Relaxed crystal structures

Zn4SiN4 (P42/nmc), relaxed in r2SCAN:
{"group": "P4_2/nmc", "origin": 2, "cell": {"a": 5.996, "c": 5.102}, "sites": [["Zn", "8g", 0.25, 0.0383, 0.6469], ["Si", "2a", 0.75, 0.25, 0.75], ["N", "8g", 0.25, 0.5195, 0.0381]]}

Zn4SiN4 (Cmcm), relaxed in r2SCAN:
{"group": "Cmcm", "cell": {"a": 8.118, "b": 7.513, "c": 6.351}, "sites": [["Zn", "8e", 0.1668, 0, 0], ["Zn", "8g", 0.3499, 0.2182, 0.25], ["Si", "4c", 0, 0.3342, 0.25], ["N", "8f", 0, 0.2077, 0.0147], ["N", "8g", 0.1881, 0.4521, 0.25]]}

Zn4SiN4 (I-4), relaxed in r2SCAN:
{"group": "I-4", "cell": {"a": 7.056, "c": 4.745}, "sites": [["Zn", "8g", 0.1263, 0.2529, 0.5504], ["Si", "2a", 0, 0, 0], ["N", "8g", 0.1773, 0.0941, 0.2168]]}

Zn4SiN4 (Cmc21), relaxed in r2SCAN:
{"group": "Cmc2_1", "cell": {"a": 5.927, "b": 8.833, "c": 9.085}, "sites": [["Zn", "4a", 0, 0.4485, 0.088], ["Zn", "4a", 0, 0.1887, 0.2299], ["Zn", "8b", 0.2314, 0.9204, 0.3572], ["Si", "4a", 0, 0.8051, 0.0586], ["N", "8b", 0.2456, 0.8243, 0.1624], ["N", "4a", 0, 0.9363, 0.9092], ["N", "4a", 0, 0.6274, 0.973]]}

Zn4SiN4 (Pnma), relaxed in r2SCAN:
{"group": "Pnma", "cell": {"a": 14.007, "b": 6.477, "c": 5.26}, "sites": [["Zn", "4a", 0, 0, 0], ["Zn", "4c", 0.1884, 0.75, 0.0058], ["Zn", "8d", 0.1489, 0.0015, 0.5217], ["Si", "4c", 0.1786, 0.25, 0.0055], ["N", "4c", 0.174, 0.25, 0.3334], ["N", "4c", 0.2049, 0.75, 0.387], ["N", "8d", 0.1224, 0.0226, 0.8885]]}

Zn4SiN4 (Pc), relaxed in r2SCAN:
{"group": "Pc", "cell": {"a": 12.105, "b": 6.324, "c": 5.421, "beta": 89.81}, "sites": [["N", "2a", -0.0176, 0.1267, 0.0023], ["N", "2a", 0.0009, 0.6267, 0.0003], ["Zn", "2a", 0.073, 0.1141, 0.3249], ["Zn", "2a", 0.0761, 0.6347, 0.3447], ["N", "2a", 0.2425, 0.0936, 0.3093], ["N", "2a", 0.2419, 0.6473, 0.3615], ["Si", "2a", 0.2905, 0.1233, -0.0035], ["Zn", "2a", 0.2555, 0.6341, 0.0014], ["N", "2a", 0.4333, 0.1271, 0.0047], ["N", "2a", 0.5498, 0.6269, 0.0025], ["Zn", "2a", 0.4854, 0.1313, 0.3443], ["Zn", "2a", 0.4966, 0.631, 0.3427], ["Zn", "2a", 0.7261, 0.1336, 0.0014], ["Si", "2a", 0.6926, 0.6231, 0.0052], ["N", "2a", 0.7416, 0.1479, 0.641], ["N", "2a", 0.7403, 0.594, 0.6925], ["Zn", "2a", 0.9065, 0.1347, 0.6582], ["Zn", "2a", 0.9094, 0.6143, 0.6777]]}

Zn4SiN4 (Pbca), relaxed in r2SCAN:
{"group": "Pbca", "cell": {"a": 24.134, "b": 6.333, "c": 5.427}, "sites": [["Zn", "8c", 0.0409, 0.864, 0.0741], ["Zn", "8c", 0.0425, 0.3848, 0.0941], ["Zn", "8c", 0.1325, 0.3839, 0.752], ["Zn", "8c", 0.2479, 0.8812, 0.0954], ["Si", "8c", 0.1499, 0.8728, 0.7477], ["N", "8c", 0.9953, 0.8768, 0.7507], ["N", "8c", 0.1256, 0.8437, 0.0599], ["N", "8c", 0.1256, 0.3976, 0.1122], ["N", "8c", 0.2214, 0.8756, 0.7566]]}

Zn4SiN4 (P31m), relaxed in r2SCAN:
{"group": "P31m", "cell": {"a": 5.464, "c": 12.022}, "sites": [["N", "1a", 0, 0, 0.988], ["N", "2b", "1/3", "2/3", 0.0181], ["Zn", "3c", 0.3179, 0, 0.0966], ["N", "3c", 0.2995, 0, 0.262], ["Si", "1a", 0, 0, 0.3091], ["Zn", "2b", "1/3", "2/3", 0.2808], ["N", "1a", 0, 0, 0.4542], ["N", "2b", "1/3", "2/3", 0.5672], ["Zn", "3c", 0.3266, 0, 0.5131], ["Si", "2b", "1/3", "2/3", 0.7095], ["Zn", "1a", 0, 0, 0.7633], ["N", "3c", 0.6198, 0, 0.7593], ["Zn", "3c", 0.644, 0, 0.9297]]}

Zn4SiN4 (P21/m), relaxed in r2SCAN:
{"group": "P2_1/m", "cell": {"a": 5.655, "b": 6.239, "c": 11.796, "beta": 95.86}, "sites": [["Zn", "2e", 0.049, 0.25, 0.1676], ["Zn", "2e", 0.7961, 0.25, 0.3948], ["Zn", "4f", 0.2494, 0.5033, 0.9884], ["Zn", "4f", 0.2898, 0.5071, 0.3933], ["Zn", "4f", 0.4391, 0.0064, 0.7999], ["Si", "2e", 0.2052, 0.25, 0.5925], ["Si", "2e", 0.9417, 0.25, 0.8104], ["N", "2e", 0.1349, 0.25, 0.4449], ["N", "2e", 0.2328, 0.25, 0.8788], ["N", "2e", 0.7038, 0.25, 0.1165], ["N", "2e", 0.9369, 0.25, 0.6599], ["N", "4f", 0.2091, 0.5225, 0.1496], ["N", "4f", 0.3721, 0.0216, 0.6312]]}
